Relaxed crystal structures

ZnSiN2 (Pna21), relaxed in HSE06:
{"group": "Pna2_1", "cell": {"a": 5.239, "b": 6.264, "c": 5.018}, "sites": [["Zn", "4a", 0.0841, 0.1243, 0], ["Si", "4a", 0.0723, 0.6252, 0.0016], ["N", "4a", 0.0549, 0.5984, 0.3474], ["N", "4a", 0.1083, 0.1524, 0.4069]]}

Mg2SbN3 (Cmc21), relaxed in HSE06:
{"group": "Cmc2_1", "cell": {"a": 10.25, "b": 5.89, "c": 5.336}, "sites": [["Mg", "8b", 0.1703, 0.162, 0], ["Sb", "4a", 0, 0.3251, 0.4944], ["N", "4a", 0, 0.3485, 0.8744], ["N", "8b", 0.1599, 0.1753, 0.3906]]}

Ga2SiTe (Pna21), relaxed in HSE06:
{"group": "Pna2_1", "cell": {"a": 7.237, "b": 8.34, "c": 6.888}, "sites": [["Te", "4a", 0.0868, 0.6251, 0.995], ["Si", "4a", 0.0869, 0.1241, -0.0063], ["Ga", "4a", 0.0635, 0.1006, 0.3422], ["Ga", "4a", 0.0972, 0.6508, 0.3936]]}
